Relaxed crystal structures

Sr3Ag2S4 (R-3m), relaxed in r2SCAN+rVV10:
{"group": "R-3m", "cell": {"a": 4.26, "c": 41.728}, "sites": [["Sr", "3a", 0, 0, 0], ["Sr", "6c", 0, 0, 0.4165], ["S", "6c", 0, 0, 0.2918], ["S", "6c", 0, 0, 0.1231], ["Ag", "6c", 0, 0, 0.187]]}

Sr3N2H4 (R-3m), relaxed in r2SCAN+rVV10:
{"group": "R-3m", "cell": {"a": 4.066, "c": 27.377}, "sites": [["Sr", "3a", 0, 0, 0], ["Sr", "6c", 0, 0, 0.2292], ["N", "6c", 0, 0, 0.3865], ["H", "6c", 0, 0, 0.4242], ["H", "6c", 0, 0, 0.1372]]}

Sr3P2H4 (R-3m), relaxed in r2SCAN+rVV10:
{"group": "R-3m", "cell": {"a": 4.544, "c": 29.782}, "sites": [["Sr", "3a", 0, 0, 0], ["Sr", "6c", 0, 0, 0.2218], ["P", "6c", 0, 0, 0.3883], ["H", "6c", 0, 0, 0.4366], ["H", "6c", 0, 0, 0.139]]}

SrPH (R3m), relaxed in r2SCAN+rVV10:
{"group": "R3m", "cell": {"a": 4.636, "c": 9.962}, "sites": [["Sr", "3a", 0, 0, 0], ["P", "3a", 0, 0, 0.5008], ["H", "3a", 0, 0, 0.6454]]}

Sr3P2H4 (C2/m), relaxed in r2SCAN+rVV10:
{"group": "C2/m", "cell": {"a": 7.124, "b": 4.495, "c": 11.017, "beta": 99.25}, "sites": [["Sr", "2a", 0, 0, 0], ["Sr", "4i", 0.7914, 0, 0.3473], ["P", "4i", 0.3957, 0, 0.1751], ["H", "4i", 0.5743, 0, 0.1297], ["H", "4i", 0.1543, 0, 0.4227]]}

Sr3P2H4 (R-3m), relaxed in r2SCAN+rVV10:
{"group": "R-3m", "cell": {"a": 4.509, "c": 30.265}, "sites": [["Sr", "3a", 0, 0, 0], ["Sr", "6c", 0, 0, 0.2215], ["P", "6c", 0, 0, 0.3903], ["H", "6c", 0, 0, 0.3428], ["H", "6c", 0, 0, 0.1393]]}

Sr3Ag2S4 (P63mc), relaxed in r2SCAN+rVV10:
{"group": "P6_3mc", "cell": {"a": 4.234, "c": 28.267}, "sites": [["Sr", "2b", "1/3", "2/3", 0.5577], ["Sr", "2b", "1/3", "2/3", 0.6862], ["Sr", "2b", "1/3", "2/3", 0.3096], ["S", "2a", 0, 0, -0.0017], ["S", "2b", "1/3", "2/3", 0.1219], ["S", "2a", 0, 0, 0.2478], ["S", "2b", "1/3", "2/3", 0.8689], ["Ag", "2a", 0, 0, 0.4036], ["Ag", "2b", "1/3", "2/3", 0.9636]]}

Sr3N2H4 (C2/m), relaxed in r2SCAN:
{"group": "C2/m", "cell": {"a": 6.542, "b": 4.082, "c": 10.033, "beta": 99.91}, "sites": [["Sr", "2a", 0, 0, 0], ["Sr", "4i", 0.7847, 0, 0.3243], ["N", "4i", 0.3839, 0, 0.1621], ["H", "4i", 0.5205, 0, 0.1239], ["H", "4i", 0.1529, 0, 0.4188]]}

Sr3N2H4 (C2/m), relaxed in r2SCAN:
{"group": "C2/m", "cell": {"a": 6.504, "b": 4.129, "c": 9.988, "beta": 100.37}, "sites": [["Sr", "2a", 0, 0, 0], ["Sr", "4i", 0.7766, 0, 0.3237], ["N", "4i", 0.4029, 0, 0.1625], ["H", "4i", 0.2709, 0, 0.2057], ["H", "4i", 0.1572, 0, 0.4175]]}

Sr3P2H4 (C2/m), relaxed in r2SCAN+rVV10:
{"group": "C2/m", "cell": {"a": 7.077, "b": 4.378, "c": 11.459, "beta": 101.85}, "sites": [["Sr", "2a", 0, 0, 0], ["Sr", "4i", 0.1192, 0, 0.3504], ["P", "4i", 0.4034, 0, 0.1756], ["H", "4i", 0.6066, 0, 0.1754], ["H", "4i", 0.8045, 0, 0.427]]}

Sr3P2H4 (P21/m), relaxed in r2SCAN:
{"group": "P2_1/m", "cell": {"a": 7.501, "b": 4.526, "c": 10.78, "beta": 101.95}, "sites": [["Sr", "2e", 0.7398, 0.25, 0.002], ["Sr", "2e", 0.5454, 0.25, 0.3432], ["Sr", "2e", 0.9717, 0.25, 0.6592], ["P", "2e", 0.1393, 0.25, 0.1633], ["P", "2e", 0.3531, 0.25, 0.825], ["H", "2e", 0.1797, 0.25, 0.2993], ["H", "2e", 0.5224, 0.25, 0.7829], ["H", "2e", 0.9008, 0.25, 0.4239], ["H", "2e", 0.6103, 0.25, 0.5791]]}

Sr3P2H4 (Pna21), relaxed in r2SCAN+rVV10:
{"group": "Pna2_1", "cell": {"a": 7.092, "b": 4.436, "c": 22.19}, "sites": [["Sr", "4a", 0.02, 0.9909, 0], ["Sr", "4a", 0.0225, 0.9895, 0.178], ["Sr", "4a", 0.3162, -0.0032, 0.8285], ["P", "4a", 0.3655, 0.0293, 0.0894], ["P", "4a", 0.6683, 0.005, 0.9139], ["H", "4a", 0.5558, 0.9153, 0.0889], ["H", "4a", 0.4762, 0.0069, 0.9349], ["H", "4a", 0.6821, 0.0036, 0.216], ["H", "4a", 0.9726, 0.003, 0.791]]}
